Relaxed crystal structures

LiAg4F5 (I4), relaxed in r2SCAN:
{"group": "I4", "cell": {"a": 7.391, "c": 4.676}, "sites": [["Li", "2a", 0, 0, 0], ["Ag", "8c", 0.0498, 0.32, 0.5333], ["F", "2a", 0, 0, 0.5775], ["F", "8c", 0.1355, 0.2314, 0.0414]]}

Li8Ag32IF39 (P4), relaxed in r2SCAN:
{"group": "P4", "cell": {"a": 10.515, "c": 9.706}, "sites": [["Li", "1a", 0, 0, 0.9311], ["Li", "1a", 0, 0, 0.5389], ["Li", "1b", 0.5, 0.5, -0.005], ["Li", "1b", 0.5, 0.5, 0.4856], ["Li", "2c", 0, 0.5, 0.2412], ["Li", "2c", 0, 0.5, 0.7474], ["I", "1a", 0, 0, 0.2217], ["F", "1a", 0, 0, 0.7381], ["F", "1b", 0.5, 0.5, 0.2853], ["F", "1b", 0.5, 0.5, 0.7935], ["F", "2c", 0, 0.5, 0.5444], ["F", "2c", 0, 0.5, 0.0406], ["Ag", "4d", 0.2203, 0.1259, 0.2863], ["Ag", "4d", 0.199, 0.1295, 0.7255], ["Ag", "4d", 0.6944, 0.6206, 0.2418], ["Ag", "4d", 0.696, 0.6261, 0.7873], ["Ag", "4d", 0.684, 0.1443, 0.5107], ["Ag", "4d", 0.6956, 0.1135, 0.016], ["Ag", "4d", 0.195, 0.6138, 0.5247], ["Ag", "4d", 0.1863, 0.644, 0.014], ["F", "4d", 0.172, 0.0872, -0.0347], ["F", "4d", 0.1869, 0.0211, 0.5133], ["F", "4d", 0.6853, 0.5228, 0.0215], ["F", "4d", 0.6693, 0.5806, 0.513], ["F", "4d", 0.6675, 0.0751, 0.2596], ["F", "4d", 0.675, 0.0698, 0.7716], ["F", "4d", 0.1765, 0.5691, 0.2802], ["F", "4d", 0.1815, 0.564, 0.7675]]}

LiAg4F5 (I4), no spin, relaxed in r2SCAN:
{"group": "I4", "cell": {"a": 10.488, "c": 9.294}, "sites": [["Li", "2a", 0, 0, 0], ["Li", "2a", 0, 0, 0.4977], ["Li", "4b", 0, 0.5, 0.2474], ["Ag", "8c", 0.1305, 0.6875, 0.481], ["Ag", "8c", 0.1351, 0.1834, 0.7468], ["Ag", "8c", 0.1354, 0.1861, 0.2173], ["Ag", "8c", 0.1402, 0.6802, 0.9827], ["F", "2a", 0, 0, 0.2139], ["F", "2a", 0, 0, 0.71], ["F", "4b", 0, 0.5, 0.4615], ["F", "8c", 0.0243, 0.1851, 0.9781], ["F", "8c", 0.0459, 0.6828, 0.7209], ["F", "8c", 0.0471, 0.6844, 0.2354], ["F", "8c", 0.0709, 0.1758, 0.4785]]}

Li7Ag32AuF40 (P4), relaxed in r2SCAN:
{"group": "P4", "cell": {"a": 10.579, "c": 9.366}, "sites": [["Au", "1a", 0, 0, 0.0768], ["Li", "1a", 0, 0, 0.5], ["Li", "1b", 0.5, 0.5, -0.0077], ["Li", "1b", 0.5, 0.5, 0.5129], ["Li", "2c", 0, 0.5, 0.2509], ["Li", "2c", 0, 0.5, 0.7502], ["F", "1a", 0, 0, 0.2973], ["F", "1a", 0, 0, 0.8532], ["F", "1b", 0.5, 0.5, 0.3017], ["F", "1b", 0.5, 0.5, 0.783], ["F", "2c", 0, 0.5, 0.5387], ["F", "2c", 0, 0.5, 0.0428], ["Ag", "4d", 0.198, 0.1368, 0.2769], ["Ag", "4d", 0.1847, 0.1295, 0.7524], ["Ag", "4d", 0.6827, 0.6315, 0.2654], ["Ag", "4d", 0.6885, 0.6366, 0.7773], ["Ag", "4d", 0.6836, 0.1369, 0.515], ["Ag", "4d", 0.6874, 0.1297, 0.0166], ["Ag", "4d", 0.1887, 0.6287, 0.5236], ["Ag", "4d", 0.2011, 0.6205, 0.0212], ["F", "4d", 0.217, 0.0828, 0.0054], ["F", "4d", 0.181, 0.0333, 0.5209], ["F", "4d", 0.675, 0.5427, 0.026], ["F", "4d", 0.6766, 0.5702, 0.5246], ["F", "4d", 0.6908, 0.0523, 0.2656], ["F", "4d", 0.6846, 0.055, 0.7692], ["F", "4d", 0.1788, 0.546, 0.2851], ["F", "4d", 0.1829, 0.547, 0.7657]]}

Li7TlAg32F40 (P4), relaxed in r2SCAN:
{"group": "P4", "cell": {"a": 10.584, "c": 9.396}, "sites": [["Tl", "1a", 0, 0, 0.0254], ["Li", "1a", 0, 0, 0.5182], ["Li", "1b", 0.5, 0.5, -0.0038], ["Li", "1b", 0.5, 0.5, 0.5069], ["Li", "2c", 0, 0.5, 0.2484], ["Li", "2c", 0, 0.5, 0.7521], ["F", "1a", 0, 0, 0.3015], ["F", "1a", 0, 0, 0.7462], ["F", "1b", 0.5, 0.5, 0.298], ["F", "1b", 0.5, 0.5, 0.7868], ["F", "2c", 0, 0.5, 0.5412], ["F", "2c", 0, 0.5, 0.0403], ["Ag", "4d", 0.1904, 0.1344, 0.2864], ["Ag", "4d", 0.1916, 0.1321, 0.7466], ["Ag", "4d", 0.6827, 0.6355, 0.2644], ["Ag", "4d", 0.6884, 0.6336, 0.7776], ["Ag", "4d", 0.6795, 0.1399, 0.515], ["Ag", "4d", 0.6823, 0.1336, 0.0174], ["Ag", "4d", 0.1886, 0.628, 0.5194], ["Ag", "4d", 0.1989, 0.623, 0.0224], ["F", "4d", 0.2121, 0.0808, 0.0106], ["F", "4d", 0.189, 0.0271, 0.5185], ["F", "4d", 0.6758, 0.5407, 0.0262], ["F", "4d", 0.676, 0.5682, 0.5246], ["F", "4d", 0.6893, 0.0508, 0.2613], ["F", "4d", 0.6833, 0.057, 0.7743], ["F", "4d", 0.1805, 0.5429, 0.2827], ["F", "4d", 0.183, 0.5511, 0.7657]]}

Li8Ag31AuF40 (P1), relaxed in r2SCAN:
{"group": "P1", "cell": {"a": 10.561, "b": 10.496, "c": 9.255, "alpha": 90.01, "beta": 89.88, "gamma": 90.61}, "sites": [["Au", "1a", 0.1841, 0.3412, 0.4751], ["Li", "1a", -0.0005, 0.0004, 0], ["Li", "1a", 0.5016, 0.4929, 0.4976], ["Li", "1a", -0.0009, -0.0025, 0.4952], ["Li", "1a", 0.5, 0.5007, 0.9993], ["Li", "1a", -0.0012, 0.5021, 0.2466], ["Li", "1a", 0.5007, -0.0023, 0.243], ["Li", "1a", 0.5027, -0.0036, 0.7508], ["Li", "1a", 0.0009, 0.5014, 0.7485], ["Ag", "1a", 0.129, 0.6904, 0.4699], ["Ag", "1a", 0.3236, 0.1242, 0.4941], ["Ag", "1a", 0.8642, 0.3216, 0.4701], ["Ag", "1a", 0.6869, 0.8677, 0.4904], ["Ag", "1a", 0.6308, 0.1879, 0.9706], ["Ag", "1a", 0.8117, 0.631, 0.9903], ["Ag", "1a", 0.3702, 0.809, 0.9706], ["Ag", "1a", 0.1894, 0.3737, 0.9923], ["Ag", "1a", 0.1327, 0.1899, 0.7485], ["Ag", "1a", 0.8211, 0.139, 0.7477], ["Ag", "1a", 0.8683, 0.8155, 0.7465], ["Ag", "1a", 0.1794, 0.8614, 0.7494], ["Ag", "1a", 0.6292, 0.6849, 0.2525], ["Ag", "1a", 0.3186, 0.638, 0.2487], ["Ag", "1a", 0.3699, 0.307, 0.2467], ["Ag", "1a", 0.6788, 0.3624, 0.2457], ["Ag", "1a", 0.1378, 0.1843, 0.2076], ["Ag", "1a", 0.8119, 0.1335, 0.2176], ["Ag", "1a", 0.8592, 0.8186, 0.2163], ["Ag", "1a", 0.1897, 0.8694, 0.216], ["Ag", "1a", 0.6383, 0.6799, 0.7139], ["Ag", "1a", 0.3098, 0.6309, 0.7136], ["Ag", "1a", 0.3636, 0.3136, 0.7168], ["Ag", "1a", 0.6877, 0.3679, 0.717], ["Ag", "1a", 0.1386, 0.6783, 0.9955], ["Ag", "1a", 0.3203, 0.14, 0.971], ["Ag", "1a", 0.8594, 0.3221, 0.9921], ["Ag", "1a", 0.682, 0.86, 0.9716], ["Ag", "1a", 0.6452, 0.1755, 0.4928], ["Ag", "1a", 0.8208, 0.6422, 0.4716], ["Ag", "1a", 0.3565, 0.8221, 0.4944], ["F", "1a", 0.0006, 0.0014, 0.2167], ["F", "1a", 0.4963, 0.4983, 0.7106], ["F", "1a", 0.0035, 0.0049, 0.7072], ["F", "1a", 0.4964, 0.497, 0.213], ["F", "1a", 1.0009, 0.5045, 0.4623], ["F", "1a", 0.5041, -0.0054, 0.4593], ["F", "1a", 0.4993, -0.0035, 0.9662], ["F", "1a", -0.004, 0.5027, 0.9619], ["F", "1a", 0.0227, 0.1849, 0.9727], ["F", "1a", 0.8155, 0.0252, 0.9822], ["F", "1a", 0.9762, 0.8171, 0.9723], ["F", "1a", 0.1839, 0.9781, 0.982], ["F", "1a", 0.5048, 0.6736, 0.4712], ["F", "1a", 0.3024, 0.4942, 0.4791], ["F", "1a", 0.4883, 0.3123, 0.4729], ["F", "1a", 0.6843, 0.481, 0.4825], ["F", "1a", 0.061, 0.6811, 0.7195], ["F", "1a", 0.3205, 0.0232, 0.7241], ["F", "1a", 0.9383, 0.3232, 0.718], ["F", "1a", 0.6858, 0.9682, 0.7214], ["F", "1a", 0.5648, 0.1755, 0.218], ["F", "1a", 0.8135, 0.532, 0.223], ["F", "1a", 0.4383, 0.8185, 0.2223], ["F", "1a", 0.179, 0.4812, 0.2124], ["F", "1a", 0.0279, 0.6914, 0.2348], ["F", "1a", 0.3229, 0.0604, 0.2361], ["F", "1a", 0.9633, 0.3161, 0.2326], ["F", "1a", 0.6806, 0.9365, 0.2366], ["F", "1a", 0.5357, 0.1819, 0.7359], ["F", "1a", 0.819, 0.5631, 0.7348], ["F", "1a", 0.4713, 0.8094, 0.732], ["F", "1a", 0.1808, 0.4458, 0.7497], ["F", "1a", 0.0651, 0.1876, 0.4775], ["F", "1a", 0.828, 0.0706, 0.4732], ["F", "1a", 0.9291, 0.8252, 0.4865], ["F", "1a", 0.1745, 0.9335, 0.4727], ["F", "1a", 0.5752, 0.6756, 0.9875], ["F", "1a", 0.3303, 0.5772, 0.9726], ["F", "1a", 0.4289, 0.3237, 0.9837], ["F", "1a", 0.6734, 0.4298, 0.9714]]}

Li7Ag32InF40 (P-4), relaxed in r2SCAN:
{"group": "P-4", "cell": {"a": 10.969, "c": 8.577}, "sites": [["Li", "1a", 0, 0, 0], ["Li", "1b", 0, 0, 0.5], ["Li", "1c", 0.5, 0.5, 0], ["Li", "2g", 0, 0.5, 0.2491], ["Li", "2g", 0, 0.5, 0.748], ["Ag", "4h", 0.1173, 0.2987, 0.0205], ["Ag", "4h", 0.1301, 0.8118, 0.7326], ["Ag", "4h", 0.1351, 0.326, 0.4717], ["Ag", "4h", 0.1447, 0.8366, 0.2694], ["Ag", "4h", 0.1682, 0.6401, 0.0294], ["Ag", "4h", 0.1693, 0.6426, 0.4788], ["Ag", "4h", 0.2887, 0.3703, 0.7921], ["Ag", "4h", 0.3175, 0.3522, 0.2083], ["In", "1d", 0.5, 0.5, 0.5], ["F", "2e", 0, 0, 0.2466], ["F", "2f", 0.5, 0.5, 0.2571], ["F", "2g", 0, 0.5, 0.5072], ["F", "2g", 0, 0.5, 0.9985], ["F", "4h", 0.0041, 0.676, 0.2441], ["F", "4h", 0.013, 0.8231, 0.5042], ["F", "4h", 0.0556, 0.3294, 0.754], ["F", "4h", 0.065, 0.8295, 0.9932], ["F", "4h", 0.1823, 0.5002, 0.2712], ["F", "4h", 0.1851, 0.56, 0.7351], ["F", "4h", 0.3252, 0.5055, 0], ["F", "4h", 0.3414, 0.398, 0.5139]]}

Li7Ag32InO2F38 (P-4), no spin, relaxed in r2SCAN:
{"group": "P-4", "cell": {"a": 10.563, "c": 9.292}, "sites": [["Li", "1a", 0, 0, 0], ["Li", "1b", 0, 0, 0.5], ["Li", "1c", 0.5, 0.5, 0], ["Li", "2g", 0, 0.5, 0.2349], ["Li", "2g", 0, 0.5, 0.7238], ["Ag", "4h", 0.1362, 0.3186, 0.0172], ["Ag", "4h", 0.1321, 0.8139, 0.7498], ["Ag", "4h", 0.1326, 0.3114, 0.4788], ["Ag", "4h", 0.1431, 0.8231, 0.2524], ["Ag", "4h", 0.1772, 0.643, 0.016], ["Ag", "4h", 0.1782, 0.6389, 0.4739], ["Ag", "4h", 0.3189, 0.3746, 0.7648], ["Ag", "4h", 0.3251, 0.3635, 0.2322], ["In", "1d", 0.5, 0.5, 0.5], ["F", "2e", 0, 0, 0.2417], ["O", "2f", 0.5, 0.5, 0.2788], ["F", "2g", 0, 0.5, 0.512], ["F", "2g", 0, 0.5, 1.0178], ["F", "4h", -0.0202, 0.689, 0.249], ["F", "4h", 0.0391, 0.8196, 0.5125], ["F", "4h", 0.0885, 0.3342, 0.7552], ["F", "4h", 0.0475, 0.8165, 0.9912], ["F", "4h", 0.1804, 0.5211, 0.252], ["F", "4h", 0.1663, 0.5885, 0.7402], ["F", "4h", 0.3154, 0.482, -0.0065], ["F", "4h", 0.3024, 0.4446, 0.5072]]}

Li8Ag32AuF39 (P4), relaxed in r2SCAN:
{"group": "P4", "cell": {"a": 10.517, "c": 9.479}, "sites": [["Li", "1a", 0, 0, 0.97], ["Li", "1a", 0, 0, 0.5608], ["Li", "1b", 0.5, 0.5, 0.0214], ["Li", "1b", 0.5, 0.5, 0.5149], ["Li", "2c", 0, 0.5, 0.2667], ["Li", "2c", 0, 0.5, 0.77], ["Au", "1a", 0, 0, 0.2468], ["F", "1a", 0, 0, 0.7724], ["F", "1b", 0.5, 0.5, 0.3085], ["F", "1b", 0.5, 0.5, 0.8118], ["F", "2c", 0, 0.5, 0.5625], ["F", "2c", 0, 0.5, 0.0589], ["Ag", "4d", 0.2134, 0.1265, 0.3044], ["Ag", "4d", 0.1933, 0.1348, 0.7654], ["Ag", "4d", 0.6931, 0.623, 0.2698], ["Ag", "4d", 0.6888, 0.6311, 0.806], ["Ag", "4d", 0.6851, 0.1394, 0.5356], ["Ag", "4d", 0.6918, 0.1254, 0.0353], ["Ag", "4d", 0.1935, 0.6216, 0.5471], ["Ag", "4d", 0.1817, 0.6418, 0.035], ["F", "4d", 0.1722, 0.0728, 0.0189], ["F", "4d", 0.1849, 0.0305, 0.5381], ["F", "4d", 0.6853, 0.5234, 0.0431], ["F", "4d", 0.6731, 0.5755, 0.5392], ["F", "4d", 0.6729, 0.0697, 0.2824], ["F", "4d", 0.6814, 0.0542, 0.7937], ["F", "4d", 0.1765, 0.5665, 0.3004], ["F", "4d", 0.183, 0.5511, 0.7889]]}

Li8Ag32AuF39 (P1), no spin, relaxed in r2SCAN:
{"group": "P1", "cell": {"a": 10.433, "b": 10.721, "c": 9.258, "alpha": 90.61, "beta": 89.58, "gamma": 89.88}, "sites": [["Ag", "1a", 0.1841, 0.3412, 0.4751], ["Li", "1a", -0.0039, -0.031, -0.0084], ["Li", "1a", 0.4993, 0.4736, 0.4785], ["Li", "1a", 0.0001, -0.0257, 0.4933], ["Li", "1a", 0.4924, 0.4125, 1.0389], ["Li", "1a", 0.0042, 0.4719, 0.2403], ["Li", "1a", 0.5001, -0.0216, 0.2527], ["Li", "1a", 0.501, -0.023, 0.7357], ["Li", "1a", 0.0007, 0.476, 0.7478], ["Ag", "1a", 0.1319, 0.6622, 0.4637], ["Ag", "1a", 0.3097, 0.1051, 0.4969], ["Ag", "1a", 0.874, 0.2858, 0.4727], ["Ag", "1a", 0.6967, 0.8535, 0.4828], ["Ag", "1a", 0.6377, 0.1545, 0.9692], ["Ag", "1a", 0.7978, 0.602, 0.9813], ["Ag", "1a", 0.3546, 0.8122, 0.9633], ["Ag", "1a", 0.1787, 0.3374, 0.9909], ["Ag", "1a", 0.1296, 0.1617, 0.7398], ["Ag", "1a", 0.8214, 0.1158, 0.7424], ["Ag", "1a", 0.87, 0.7833, 0.7435], ["Ag", "1a", 0.1755, 0.8337, 0.7298], ["Ag", "1a", 0.6252, 0.6643, 0.2252], ["Ag", "1a", 0.3247, 0.6103, 0.2309], ["Ag", "1a", 0.3634, 0.2723, 0.2592], ["Ag", "1a", 0.6906, 0.3309, 0.2516], ["Ag", "1a", 0.1338, 0.1499, 0.2168], ["Ag", "1a", 0.8119, 0.1009, 0.2128], ["Ag", "1a", 0.8612, 0.7856, 0.2013], ["Ag", "1a", 0.1856, 0.8383, 0.2199], ["Ag", "1a", 0.6433, 0.6587, 0.6825], ["Ag", "1a", 0.3164, 0.6088, 0.7278], ["Ag", "1a", 0.3629, 0.2962, 0.7246], ["Ag", "1a", 0.6905, 0.3483, 0.7127], ["Ag", "1a", 0.1478, 0.6465, 0.9892], ["Ag", "1a", 0.3058, 0.1057, 0.964], ["Ag", "1a", 0.8616, 0.2972, 0.9959], ["Ag", "1a", 0.6802, 0.835, 0.9638], ["Ag", "1a", 0.6398, 0.1556, 0.4997], ["Ag", "1a", 0.8223, 0.6147, 0.4503], ["Ag", "1a", 0.3621, 0.7946, 0.4878], ["F", "1a", -0.0023, -0.033, 0.2097], ["F", "1a", 0.5009, 0.4781, 0.6954], ["F", "1a", -0.0016, -0.0259, 0.7063], ["F", "1a", 0.4972, 0.4567, 0.234], ["F", "1a", 1.0009, 0.473, 0.4565], ["F", "1a", 0.4983, -0.0213, 0.4656], ["F", "1a", 0.5029, -0.0233, 0.9542], ["F", "1a", -0.0038, 0.4812, 0.9623], ["F", "1a", 0.0238, 0.1532, 0.9702], ["F", "1a", 0.8135, -0.001, 0.9766], ["F", "1a", 0.9787, 0.7875, 0.9663], ["F", "1a", 0.1783, 0.9426, 0.9782], ["F", "1a", 0.535, 0.6582, 0.453], ["F", "1a", 0.3104, 0.5141, 0.4808], ["F", "1a", 0.4722, 0.2915, 0.4801], ["F", "1a", 0.6912, 0.4488, 0.4772], ["F", "1a", 0.0731, 0.6469, 0.7186], ["F", "1a", 0.3106, 0.0003, 0.7223], ["F", "1a", 0.939, 0.2977, 0.7264], ["F", "1a", 0.6864, 0.9508, 0.714], ["F", "1a", 0.5721, 0.1518, 0.2309], ["F", "1a", 0.8193, 0.4968, 0.2112], ["F", "1a", 0.422, 0.8052, 0.2209], ["F", "1a", 0.1908, 0.4418, 0.2149], ["F", "1a", 0.0361, 0.6553, 0.2279], ["F", "1a", 0.3208, 0.0413, 0.2326], ["F", "1a", 0.9731, 0.2882, 0.2298], ["F", "1a", 0.6757, 0.9107, 0.2348], ["F", "1a", 0.5268, 0.1624, 0.7343], ["F", "1a", 0.8266, 0.5362, 0.7292], ["F", "1a", 0.466, 0.7946, 0.7158], ["F", "1a", 0.1832, 0.4129, 0.7409], ["F", "1a", 0.0725, 0.1556, 0.4832], ["F", "1a", 0.8302, 0.0498, 0.4663], ["F", "1a", 0.9325, 0.7961, 0.4824], ["F", "1a", 0.1746, 0.9121, 0.4661], ["Au", "1a", 0.5349, 0.6346, 0.9518], ["F", "1a", 0.3516, 0.5083, 0.9716], ["F", "1a", 0.4311, 0.2629, 1.003], ["F", "1a", 0.661, 0.3927, 0.971]]}

Li7TlAg32F40 (P1), relaxed in r2SCAN:
{"group": "P1", "cell": {"a": 10.664, "b": 8.802, "c": 14.168, "alpha": 95.2, "beta": 90.11, "gamma": 52.93}, "sites": [["Tl", "1a", -0.0174, 0.0191, -0.0368], ["Li", "1a", 0.5107, -0.0248, 0.4857], ["Li", "1a", -0.2354, 0.4621, 0.239], ["Li", "1a", 0.2495, 0.5015, 0.7351], ["Li", "1a", -0.3393, 0.692, -0.1415], ["Li", "1a", 0.1213, 0.7539, 0.3759], ["Li", "1a", -0.1223, 0.2457, -0.3773], ["Li", "1a", 0.3688, 0.2594, 0.135], ["F", "1a", -0.1273, 0.2472, 0.1262], ["F", "1a", 0.3956, 0.2054, 0.5999], ["F", "1a", 0.1549, -0.3053, -0.1538], ["F", "1a", 0.6245, -0.2535, 0.3749], ["F", "1a", -0.2335, 0.4642, -0.2658], ["F", "1a", 0.2619, 0.4695, 0.2362], ["F", "1a", -0.4365, 0.8876, -0.028], ["F", "1a", 0.018, 0.9616, 0.4813], ["F", "1a", 0.0561, 0.2268, -0.0814], ["F", "1a", 0.0148, -0.1892, 0.0866], ["F", "1a", 0.2478, -0.1327, 0.0218], ["F", "1a", -0.2768, 0.0674, -0.0437], ["F", "1a", 0.4678, 0.1684, 0.4], ["F", "1a", 0.5399, -0.2002, 0.5796], ["F", "1a", 0.7226, -0.0844, 0.5117], ["F", "1a", 0.301, 0.0276, 0.4532], ["F", "1a", -0.3055, 0.6608, 0.1564], ["F", "1a", 0.2227, 0.6606, 0.6351], ["F", "1a", -0.1816, 0.2905, 0.3341], ["F", "1a", 0.2933, 0.3014, 0.8105], ["F", "1a", -0.0449, 0.4507, 0.2634], ["F", "1a", 0.4639, 0.4314, 0.7502], ["F", "1a", -0.444, 0.5143, 0.2329], ["F", "1a", 0.0446, 0.5558, 0.7001], ["F", "1a", -0.3644, 0.8748, -0.2319], ["F", "1a", 0.1128, 0.9114, 0.2743], ["F", "1a", -0.3247, 0.4944, -0.0588], ["F", "1a", 0.1516, 0.5544, 0.4485], ["F", "1a", -0.1249, 0.6276, -0.1092], ["F", "1a", 0.3398, 0.6678, 0.401], ["F", "1a", 0.4347, 0.7799, -0.1759], ["F", "1a", -0.0811, 0.8089, 0.3303], ["F", "1a", -0.1922, 0.4158, -0.4771], ["F", "1a", 0.3281, 0.4167, 0.0274], ["F", "1a", -0.0373, 0.0466, -0.2854], ["F", "1a", 0.441, 0.0443, 0.2104], ["F", "1a", 0.0781, 0.207, -0.3861], ["F", "1a", 0.579, 0.195, 0.1416], ["F", "1a", -0.2953, 0.234, -0.397], ["F", "1a", 0.1906, 0.2561, 0.1017], ["Ag", "1a", 0.2911, -0.3355, 0.1473], ["Ag", "1a", 0.8058, -0.353, 0.6275], ["Ag", "1a", -0.2685, 0.2591, -0.1845], ["Ag", "1a", 0.2224, 0.2809, 0.329], ["Ag", "1a", 0.3101, 0.0827, -0.0583], ["Ag", "1a", 0.75, 0.1281, 0.4348], ["Ag", "1a", -0.252, -0.1313, 0.0695], ["Ag", "1a", 0.259, -0.1363, 0.56], ["Ag", "1a", 0.041, 0.3221, -0.2257], ["Ag", "1a", 0.0088, -0.3957, 0.1699], ["Ag", "1a", 0.4613, -0.1986, 0.0934], ["Ag", "1a", -0.4896, 0.1837, -0.1159], ["Ag", "1a", 0.5129, 0.3332, 0.3098], ["Ag", "1a", 0.5226, -0.4131, 0.6571], ["Ag", "1a", 0.9577, -0.1807, 0.5924], ["Ag", "1a", 0.0427, 0.1824, 0.4092], ["Ag", "1a", -0.1157, 0.4719, 0.0348], ["Ag", "1a", 0.4223, 0.4144, 0.5209], ["Ag", "1a", -0.1619, 0.0555, 0.2208], ["Ag", "1a", 0.3646, 0.0285, 0.7064], ["Ag", "1a", 0.1317, 0.1051, 0.1893], ["Ag", "1a", 0.6349, 0.0817, 0.6811], ["Ag", "1a", -0.3911, 0.388, 0.0621], ["Ag", "1a", 0.1367, 0.3719, 0.5388], ["Ag", "1a", 0.2018, -0.1052, -0.2335], ["Ag", "1a", 0.6805, -0.0934, 0.2736], ["Ag", "1a", 0.1026, -0.4766, -0.042], ["Ag", "1a", 0.5845, -0.4568, 0.4489], ["Ag", "1a", 0.4076, -0.4298, -0.0847], ["Ag", "1a", 0.8874, -0.4007, 0.4247], ["Ag", "1a", -0.1205, -0.1486, -0.1958], ["Ag", "1a", 0.3855, -0.1511, 0.2961]]}

Li7Ag32AuF40 (P1), relaxed in r2SCAN:
{"group": "P1", "cell": {"a": 10.638, "b": 10.562, "c": 9.295, "alpha": 90.14, "beta": 89.66, "gamma": 90.8}, "sites": [["Au", "1a", 0.1958, 0.3566, 0.4741], ["Li", "1a", 0.001, 0.003, 0.9809], ["Li", "1a", 0.5039, 0.492, 0.5001], ["Ag", "1a", 0.0072, 0.0005, 0.4768], ["Li", "1a", 0.4998, 0.5006, 0.9978], ["Li", "1a", -0.003, 0.5028, 0.2516], ["Li", "1a", 0.4985, -0.0015, 0.2465], ["Li", "1a", 0.5022, -0.0033, 0.7489], ["Li", "1a", -0.0005, 0.501, 0.7499], ["Ag", "1a", 0.1314, 0.6855, 0.4725], ["Ag", "1a", 0.3209, 0.1269, 0.4954], ["Ag", "1a", 0.8609, 0.3224, 0.4696], ["Ag", "1a", 0.683, 0.8659, 0.4916], ["Ag", "1a", 0.6301, 0.1873, 0.9686], ["Ag", "1a", 0.8111, 0.6313, 0.9933], ["Ag", "1a", 0.371, 0.8078, 0.9687], ["Ag", "1a", 0.1887, 0.3752, 0.9963], ["Ag", "1a", 0.1325, 0.194, 0.7508], ["Ag", "1a", 0.8179, 0.1387, 0.7441], ["Ag", "1a", 0.8703, 0.8126, 0.758], ["Ag", "1a", 0.1843, 0.8601, 0.7491], ["Ag", "1a", 0.6303, 0.6853, 0.2421], ["Ag", "1a", 0.3191, 0.6411, 0.2434], ["Ag", "1a", 0.3703, 0.3093, 0.2421], ["Ag", "1a", 0.6771, 0.3601, 0.2398], ["Ag", "1a", 0.1374, 0.1874, 0.2102], ["Ag", "1a", 0.8104, 0.1333, 0.2098], ["Ag", "1a", 0.8594, 0.8203, 0.2194], ["Ag", "1a", 0.1905, 0.8711, 0.2056], ["Ag", "1a", 0.6419, 0.6794, 0.7198], ["Ag", "1a", 0.3104, 0.628, 0.7192], ["Ag", "1a", 0.3633, 0.3149, 0.7188], ["Ag", "1a", 0.6873, 0.3678, 0.7223], ["Ag", "1a", 0.1374, 0.6765, 0.9993], ["Ag", "1a", 0.3208, 0.1414, 0.9695], ["Ag", "1a", 0.8594, 0.3232, 0.9938], ["Ag", "1a", 0.6802, 0.8614, 0.9709], ["Ag", "1a", 0.6344, 0.1841, 0.4924], ["Ag", "1a", 0.8076, 0.6312, 0.4678], ["Ag", "1a", 0.3729, 0.8047, 0.496], ["F", "1a", 0.0008, 0.0038, 0.2074], ["F", "1a", 0.4973, 0.4988, 0.7125], ["F", "1a", 0.0051, 0.0049, 0.7481], ["F", "1a", 0.4969, 0.4983, 0.2096], ["F", "1a", 0.999, 0.5048, 0.465], ["F", "1a", 0.5011, 0.9955, 0.4588], ["F", "1a", 0.4977, 0.9964, 0.9636], ["F", "1a", 0.9947, 0.5035, 0.9622], ["F", "1a", 0.0256, 0.1908, 0.9765], ["F", "1a", 0.8143, 0.026, 0.9807], ["F", "1a", 0.9765, 0.815, 0.9794], ["F", "1a", 0.187, 0.9795, 0.9805], ["F", "1a", 0.5263, 0.6699, 0.4723], ["F", "1a", 0.3164, 0.5064, 0.475], ["F", "1a", 0.4787, 0.3142, 0.473], ["F", "1a", 0.6809, 0.4664, 0.4814], ["F", "1a", 0.0703, 0.6802, 0.7266], ["F", "1a", 0.3189, 0.023, 0.7216], ["F", "1a", 0.9322, 0.3209, 0.7226], ["F", "1a", 0.6868, 0.9697, 0.7208], ["F", "1a", 0.5634, 0.1743, 0.2152], ["F", "1a", 0.8144, 0.5275, 0.2219], ["F", "1a", 0.438, 0.8199, 0.2209], ["F", "1a", 0.1756, 0.4882, 0.213], ["F", "1a", 0.026, 0.6967, 0.2425], ["F", "1a", 0.3196, 0.0665, 0.2366], ["F", "1a", 0.9634, 0.3148, 0.2348], ["F", "1a", 0.6808, 0.9327, 0.2346], ["F", "1a", 0.5322, 0.1821, 0.7375], ["F", "1a", 0.8208, 0.5634, 0.7361], ["F", "1a", 0.4763, 0.8096, 0.7339], ["F", "1a", 0.1782, 0.4417, 0.7513], ["F", "1a", 0.0675, 0.2147, 0.4856], ["F", "1a", 0.8057, 0.0749, 0.4657], ["F", "1a", 0.9188, 0.8016, 0.5064], ["F", "1a", 0.2035, 0.9162, 0.4656], ["F", "1a", 0.5725, 0.6762, 0.9853], ["F", "1a", 0.3293, 0.5746, 0.9731], ["F", "1a", 0.4297, 0.324, 0.9825], ["F", "1a", 0.6739, 0.4321, 0.972]]}
